Relaxed structures from a DFT study of CH3NH2 adsorbed on Si-terminated IrSi(011) (axes b < a < c)

They can include metastable forms and reference structures, such as a clean host or a free molecule. Learned potentials proposed many of the starting structures, and made any amorphous part.

A slab (CH5Ir48NSi48), relaxed in rev-vdW-DF2 with the first 48 atoms held:
103
Lattice="13.176 0 0 -5.5698 11.9409 0 0 0 25" pbc="T T F"
Si 6.923 2.416 6
Si -0.296 2.818 6
Si 2.237 5.401 6
Si 8.194 5.803 6
Si -2.449 8.386 6
Si 3.507 8.788 6
Si 6.04 11.371 6
Si -1.179 11.774 6
Ir 0.398 0.6 6.788
Ir 4.62 2.107 6.788
Ir 8.888 3.585 6.788
Ir -0.066 5.092 6.788
Ir 4.201 6.571 6.788
Ir 8.423 8.078 6.788
Ir -0.485 9.556 6.788
Ir 3.737 11.063 6.788
Ir 6.696 0.194 7.05
Ir 10.963 1.672 7.05
Ir 2.009 3.179 7.05
Ir 6.277 4.657 7.05
Ir -2.677 6.164 7.05
Ir 1.59 7.643 7.05
Ir 5.812 9.15 7.05
Ir -3.096 10.628 7.05
Si 2.703 0.961 7.837
Si 8.66 1.364 7.837
Si 11.193 3.947 7.837
Si 3.973 4.349 7.837
Si 6.506 6.932 7.837
Si -0.713 7.334 7.837
Si 1.82 9.917 7.837
Si 7.777 10.319 7.837
Si 12.434 0.724 8.916
Si 5.215 1.126 8.916
Si 7.747 3.709 8.916
Si 0.528 4.111 8.916
Si 3.061 6.694 8.916
Si 9.018 7.096 8.916
Si -1.625 9.68 8.916
Si 4.331 10.082 8.916
Ir 10.131 0.415 9.704
Ir 1.222 1.894 9.704
Ir 5.444 3.401 9.704
Ir 9.712 4.879 9.704
Ir 0.758 6.386 9.704
Ir 5.025 7.864 9.704
Ir -3.929 9.371 9.704
Ir 0.339 10.849 9.704
Ir 7.523 1.508 9.913
Ir -1.372 2.979 9.9
Ir 2.838 4.49 9.913
Ir 7.115 5.962 9.912
Ir -1.848 7.475 9.915
Ir 2.427 8.947 9.913
Ir 6.642 10.461 9.914
Ir -2.258 11.934 9.913
Si 3.508 2.275 10.746
Si 9.515 2.651 10.724
Si -1.175 5.259 10.746
Si 4.819 5.637 10.743
Si 7.316 8.243 10.745
Si 2.625 11.234 10.73
Si -4.553 11.609 10.74
Si 0.133 8.622 10.75
Si 0.117 2.15 11.878
Si 6.128 2.495 11.879
Si 8.606 5.133 11.886
Si 1.454 5.49 11.886
Si 3.916 8.108 11.88
Si -3.227 8.47 11.884
Si -0.772 11.1 11.887
Si 5.243 11.462 11.899
Ir 6.851 0.284 12.585
Ir 10.984 1.861 12.554
Ir 2.164 3.277 12.602
Ir 6.299 4.836 12.585
Ir -2.526 6.255 12.603
Ir 1.61 7.827 12.6
Ir 5.965 9.245 12.595
Ir -3.08 10.812 12.587
Ir 4.198 1.349 12.808
Ir 8.36 2.865 12.767
Ir -0.486 4.335 12.804
Ir 3.694 5.87 12.807
Ir 8.006 7.322 12.807
Ir -0.996 8.86 12.81
Ir 3.314 10.297 12.768
Ir 7.487 11.842 12.804
Si 1.86 1.061 13.415
Si 4.417 3.634 13.415
Si 10.345 4.024 13.413
Si -0.271 6.616 13.41
Si 5.673 7.029 13.412
Si 8.219 9.607 13.409
Si 0.986 10.024 13.429
Si 9.094 0.652 13.472
N 9.242 0.618 15.417
H 11.318 0.267 15.563
H 4.734 10.743 15.603
H 9.296 1.601 15.717
H 8.347 0.243 15.762
C 4.821 11.776 15.964
H 4.82 11.808 17.06

A slab (CH5Ir48NSi48), relaxed in rev-vdW-DF2 with the first 48 atoms held:
103
Lattice="13.176 0 0 -5.5698 11.9409 0 0 0 25" pbc="T T F"
Si 6.923 2.416 6
Si -0.296 2.818 6
Si 2.237 5.401 6
Si 8.194 5.803 6
Si -2.449 8.386 6
Si 3.507 8.788 6
Si 6.04 11.371 6
Si -1.179 11.774 6
Ir 0.398 0.6 6.788
Ir 4.62 2.107 6.788
Ir 8.888 3.585 6.788
Ir -0.066 5.092 6.788
Ir 4.201 6.571 6.788
Ir 8.423 8.078 6.788
Ir -0.485 9.556 6.788
Ir 3.737 11.063 6.788
Ir 6.696 0.194 7.05
Ir 10.963 1.672 7.05
Ir 2.009 3.179 7.05
Ir 6.277 4.657 7.05
Ir -2.677 6.164 7.05
Ir 1.59 7.643 7.05
Ir 5.812 9.15 7.05
Ir -3.096 10.628 7.05
Si 2.703 0.961 7.837
Si 8.66 1.364 7.837
Si 11.193 3.947 7.837
Si 3.973 4.349 7.837
Si 6.506 6.932 7.837
Si -0.713 7.334 7.837
Si 1.82 9.917 7.837
Si 7.777 10.319 7.837
Si 12.434 0.724 8.916
Si 5.215 1.126 8.916
Si 7.747 3.709 8.916
Si 0.528 4.111 8.916
Si 3.061 6.694 8.916
Si 9.018 7.096 8.916
Si -1.625 9.68 8.916
Si 4.331 10.082 8.916
Ir 10.131 0.415 9.704
Ir 1.222 1.894 9.704
Ir 5.444 3.401 9.704
Ir 9.712 4.879 9.704
Ir 0.758 6.386 9.704
Ir 5.025 7.864 9.704
Ir -3.929 9.371 9.704
Ir 0.339 10.849 9.704
Ir 7.525 1.504 9.914
Ir -1.375 2.978 9.913
Ir 2.839 4.491 9.915
Ir 7.115 5.964 9.913
Ir -1.85 7.478 9.913
Ir 2.431 8.95 9.896
Ir 6.641 10.46 9.914
Ir -2.258 11.933 9.912
Si 3.511 2.274 10.747
Si 9.506 2.652 10.747
Si -1.182 5.266 10.732
Si 4.819 5.638 10.742
Si 7.312 8.245 10.749
Si 0.137 8.625 10.723
Si 2.629 11.228 10.745
Si -4.553 11.607 10.743
Si 0.116 2.135 11.88
Si 6.144 2.5 11.883
Si 8.603 5.133 11.886
Si 1.441 5.491 11.9
Si 3.927 8.119 11.877
Si -3.24 8.463 11.883
Si -0.767 11.1 11.887
Si 5.26 11.458 11.885
Ir 1.617 7.835 12.537
Ir 6.847 0.283 12.599
Ir 10.983 1.854 12.595
Ir 2.162 3.277 12.604
Ir 6.295 4.841 12.586
Ir -2.518 6.253 12.598
Ir 5.969 9.248 12.607
Ir -3.072 10.805 12.585
Ir 4.204 1.351 12.808
Ir 8.375 2.887 12.805
Ir -0.489 4.322 12.763
Ir 3.685 5.872 12.809
Ir 8.003 7.32 12.812
Ir -1.007 8.833 12.775
Ir 3.318 10.304 12.804
Ir 7.499 11.84 12.807
Si 9.103 0.644 13.407
Si 1.871 1.058 13.414
Si 4.417 3.638 13.411
Si 10.357 4.048 13.416
Si 5.664 7.031 13.419
Si 8.224 9.604 13.417
Si 0.976 9.993 13.41
Si -0.272 6.617 13.467
H 1.083 6.106 15.409
N 0.155 6.557 15.374
H 0.3 7.537 15.654
H -0.876 4.82 15.971
H -1.794 6.338 16.153
C -0.81 5.871 16.277
H -0.479 5.944 17.321

A slab (CH5Ir48NSi48), relaxed in rev-vdW-DF2 with the first 48 atoms held:
103
Lattice="13.176 0 0 -5.5698 11.9409 0 0 0 25" pbc="T T F"
Si 6.923 2.416 6
Si -0.296 2.818 6
Si 2.237 5.401 6
Si 8.194 5.803 6
Si -2.449 8.386 6
Si 3.507 8.788 6
Si 6.04 11.371 6
Si -1.179 11.774 6
Ir 0.398 0.6 6.788
Ir 4.62 2.107 6.788
Ir 8.888 3.585 6.788
Ir -0.066 5.092 6.788
Ir 4.201 6.571 6.788
Ir 8.423 8.078 6.788
Ir -0.485 9.556 6.788
Ir 3.737 11.063 6.788
Ir 6.696 0.194 7.05
Ir 10.963 1.672 7.05
Ir 2.009 3.179 7.05
Ir 6.277 4.657 7.05
Ir -2.677 6.164 7.05
Ir 1.59 7.643 7.05
Ir 5.812 9.15 7.05
Ir -3.096 10.628 7.05
Si 2.703 0.961 7.837
Si 8.66 1.364 7.837
Si 11.193 3.947 7.837
Si 3.973 4.349 7.837
Si 6.506 6.932 7.837
Si -0.713 7.334 7.837
Si 1.82 9.917 7.837
Si 7.777 10.319 7.837
Si 12.434 0.724 8.916
Si 5.215 1.126 8.916
Si 7.747 3.709 8.916
Si 0.528 4.111 8.916
Si 3.061 6.694 8.916
Si 9.018 7.096 8.916
Si -1.625 9.68 8.916
Si 4.331 10.082 8.916
Ir 10.131 0.415 9.704
Ir 1.222 1.894 9.704
Ir 5.444 3.401 9.704
Ir 9.712 4.879 9.704
Ir 0.758 6.386 9.704
Ir 5.025 7.864 9.704
Ir -3.929 9.371 9.704
Ir 0.339 10.849 9.704
Ir 7.526 1.505 9.914
Ir -1.375 2.979 9.914
Ir 2.837 4.493 9.913
Ir 7.118 5.965 9.898
Ir -1.848 7.475 9.914
Ir 2.429 8.948 9.912
Ir 6.642 10.46 9.915
Ir -2.26 11.932 9.912
Si 3.508 2.279 10.729
Si 9.505 2.653 10.743
Si -1.178 5.26 10.748
Si 4.826 5.638 10.723
Si 7.315 8.244 10.747
Si 0.134 8.622 10.743
Si 2.629 11.23 10.747
Si -4.552 11.607 10.75
Si 0.113 2.145 11.886
Si 6.128 2.507 11.901
Si 8.612 5.136 11.878
Si 1.445 5.481 11.88
Si 3.921 8.12 11.886
Si -3.23 8.476 11.886
Si -0.768 11.092 11.88
Si 5.263 11.457 11.884
Ir 6.303 4.849 12.548
Ir 6.85 0.292 12.6
Ir 10.981 1.857 12.589
Ir 2.167 3.268 12.586
Ir -2.52 6.264 12.605
Ir 1.616 7.821 12.586
Ir 5.965 9.242 12.603
Ir -3.075 10.811 12.6
Ir 4.198 1.337 12.764
Ir 8.372 2.889 12.809
Ir -0.486 4.335 12.81
Ir 3.679 5.852 12.77
Ir 8.006 7.32 12.805
Ir -0.989 8.855 12.808
Ir 3.322 10.309 12.809
Ir 7.494 11.846 12.81
Si 9.104 0.653 13.411
Si 1.871 1.067 13.426
Si 10.352 4.047 13.418
Si -0.266 6.619 13.417
Si 5.663 7.011 13.411
Si 8.221 9.602 13.409
Si 0.989 10.015 13.413
Si 4.408 3.637 13.461
N 4.689 3.553 15.396
H 4.822 2.559 15.632
H 5.588 4.029 15.559
H 3.5 5.215 15.917
H 2.659 3.646 15.963
C 3.596 4.161 16.208
H 3.817 4.077 17.279

A slab (CH5Ir48NSi48), relaxed in rev-vdW-DF2 with the first 48 atoms held:
103
Lattice="13.176 0 0 -5.5698 11.9409 0 0 0 25" pbc="T T F"
Si 6.923 2.416 6
Si -0.296 2.818 6
Si 2.237 5.401 6
Si 8.194 5.803 6
Si -2.449 8.386 6
Si 3.507 8.788 6
Si 6.04 11.371 6
Si -1.179 11.774 6
Ir 0.398 0.6 6.788
Ir 4.62 2.107 6.788
Ir 8.888 3.585 6.788
Ir -0.066 5.092 6.788
Ir 4.201 6.571 6.788
Ir 8.423 8.078 6.788
Ir -0.485 9.556 6.788
Ir 3.737 11.063 6.788
Ir 6.696 0.194 7.05
Ir 10.963 1.672 7.05
Ir 2.009 3.179 7.05
Ir 6.277 4.657 7.05
Ir -2.677 6.164 7.05
Ir 1.59 7.643 7.05
Ir 5.812 9.15 7.05
Ir -3.096 10.628 7.05
Si 2.703 0.961 7.837
Si 8.66 1.364 7.837
Si 11.193 3.947 7.837
Si 3.973 4.349 7.837
Si 6.506 6.932 7.837
Si -0.713 7.334 7.837
Si 1.82 9.917 7.837
Si 7.777 10.319 7.837
Si 12.434 0.724 8.916
Si 5.215 1.126 8.916
Si 7.747 3.709 8.916
Si 0.528 4.111 8.916
Si 3.061 6.694 8.916
Si 9.018 7.096 8.916
Si -1.625 9.68 8.916
Si 4.331 10.082 8.916
Ir 10.131 0.415 9.704
Ir 1.222 1.894 9.704
Ir 5.444 3.401 9.704
Ir 9.712 4.879 9.704
Ir 0.758 6.386 9.704
Ir 5.025 7.864 9.704
Ir -3.929 9.371 9.704
Ir 0.339 10.849 9.704
Ir 7.524 1.505 9.914
Ir -1.375 2.978 9.912
Ir 2.84 4.49 9.914
Ir 7.114 5.962 9.912
Ir -1.847 7.476 9.914
Ir 2.428 8.949 9.914
Ir 6.639 10.463 9.912
Ir -2.256 11.935 9.899
Si 3.513 2.273 10.745
Si 9.507 2.651 10.743
Si -1.175 5.259 10.748
Si 4.821 5.638 10.75
Si 7.307 8.253 10.727
Si 0.132 8.624 10.743
Si 2.627 11.23 10.748
Si -4.549 11.607 10.73
Si 0.117 2.148 11.886
Si 6.145 2.505 11.886
Si 8.607 5.119 11.879
Si 1.46 5.489 11.883
Si 3.92 8.119 11.888
Si -3.246 8.478 11.9
Si -0.762 11.106 11.879
Si 5.253 11.452 11.883
Ir 6.854 0.293 12.604
Ir 10.989 1.851 12.588
Ir 2.164 3.275 12.598
Ir 6.298 4.84 12.598
Ir -2.523 6.264 12.604
Ir 1.61 7.829 12.588
Ir 5.974 9.242 12.595
Ir -3.069 10.819 12.552
Ir 4.203 1.351 12.804
Ir 8.384 2.885 12.808
Ir -0.48 4.339 12.809
Ir 3.692 5.878 12.809
Ir 8 7.304 12.752
Ir -1.001 8.859 12.811
Ir 3.318 10.307 12.81
Ir 7.486 11.823 12.784
Si 9.108 0.649 13.416
Si 1.862 1.046 13.4
Si 4.418 3.633 13.408
Si 10.362 4.045 13.415
Si -0.268 6.625 13.411
Si 5.676 7.038 13.428
Si 0.979 10.018 13.418
Si 8.22 9.605 13.471
H -3.888 8.656 15.425
N 8.503 9.324 15.385
H 7.67 8.81 15.707
H -3.489 10.99 15.888
H 7.934 11.214 16.135
C -4.408 10.51 16.245
H -4.298 10.208 17.294

A slab (CH5Ir48NSi48), relaxed in rev-vdW-DF2 with the first 48 atoms held:
103
Lattice="13.176 0 0 -5.5698 11.9409 0 0 0 25" pbc="T T F"
Si 6.923 2.416 6
Si -0.296 2.818 6
Si 2.237 5.401 6
Si 8.194 5.803 6
Si -2.449 8.386 6
Si 3.507 8.788 6
Si 6.04 11.371 6
Si -1.179 11.774 6
Ir 0.398 0.6 6.788
Ir 4.62 2.107 6.788
Ir 8.888 3.585 6.788
Ir -0.066 5.092 6.788
Ir 4.201 6.571 6.788
Ir 8.423 8.078 6.788
Ir -0.485 9.556 6.788
Ir 3.737 11.063 6.788
Ir 6.696 0.194 7.05
Ir 10.963 1.672 7.05
Ir 2.009 3.179 7.05
Ir 6.277 4.657 7.05
Ir -2.677 6.164 7.05
Ir 1.59 7.643 7.05
Ir 5.812 9.15 7.05
Ir -3.096 10.628 7.05
Si 2.703 0.961 7.837
Si 8.66 1.364 7.837
Si 11.193 3.947 7.837
Si 3.973 4.349 7.837
Si 6.506 6.932 7.837
Si -0.713 7.334 7.837
Si 1.82 9.917 7.837
Si 7.777 10.319 7.837
Si 12.434 0.724 8.916
Si 5.215 1.126 8.916
Si 7.747 3.709 8.916
Si 0.528 4.111 8.916
Si 3.061 6.694 8.916
Si 9.018 7.096 8.916
Si -1.625 9.68 8.916
Si 4.331 10.082 8.916
Ir 10.131 0.415 9.704
Ir 1.222 1.894 9.704
Ir 5.444 3.401 9.704
Ir 9.712 4.879 9.704
Ir 0.758 6.386 9.704
Ir 5.025 7.864 9.704
Ir -3.929 9.371 9.704
Ir 0.339 10.849 9.704
Ir 7.525 1.504 9.915
Ir -1.375 2.978 9.913
Ir 2.839 4.491 9.915
Ir 7.115 5.964 9.913
Ir -1.85 7.478 9.913
Ir 2.431 8.95 9.896
Ir 6.641 10.46 9.914
Ir -2.258 11.933 9.912
Si 3.511 2.274 10.747
Si 9.506 2.652 10.747
Si -1.182 5.266 10.732
Si 4.819 5.638 10.742
Si 7.312 8.245 10.749
Si 0.137 8.625 10.723
Si 2.629 11.228 10.745
Si -4.553 11.607 10.743
Si 0.116 2.137 11.88
Si 6.144 2.5 11.883
Si 8.604 5.134 11.886
Si 1.441 5.492 11.901
Si 3.927 8.12 11.877
Si -3.24 8.464 11.883
Si -0.767 11.101 11.887
Si 5.26 11.459 11.886
Ir 1.618 7.836 12.537
Ir 6.848 0.284 12.599
Ir 10.984 1.855 12.596
Ir 2.163 3.278 12.604
Ir 6.295 4.842 12.587
Ir -2.518 6.254 12.598
Ir 5.97 9.249 12.607
Ir -3.072 10.806 12.585
Ir 4.205 1.352 12.808
Ir 8.375 2.888 12.806
Ir -0.489 4.323 12.764
Ir 3.685 5.873 12.809
Ir 8.003 7.321 12.812
Ir -1.007 8.834 12.775
Ir 3.319 10.305 12.804
Ir 7.5 11.841 12.807
Si 9.103 0.645 13.407
Si 1.871 1.059 13.414
Si 4.418 3.638 13.411
Si 10.357 4.049 13.417
Si 5.664 7.032 13.419
Si 8.224 9.605 13.417
Si 0.976 9.994 13.41
Si -0.272 6.619 13.468
H 1.073 6.095 15.415
N 0.154 6.562 15.374
H 0.317 7.542 15.648
H -0.91 4.849 15.984
H -1.801 6.385 16.153
C -0.825 5.901 16.282
H -0.494 5.976 17.325
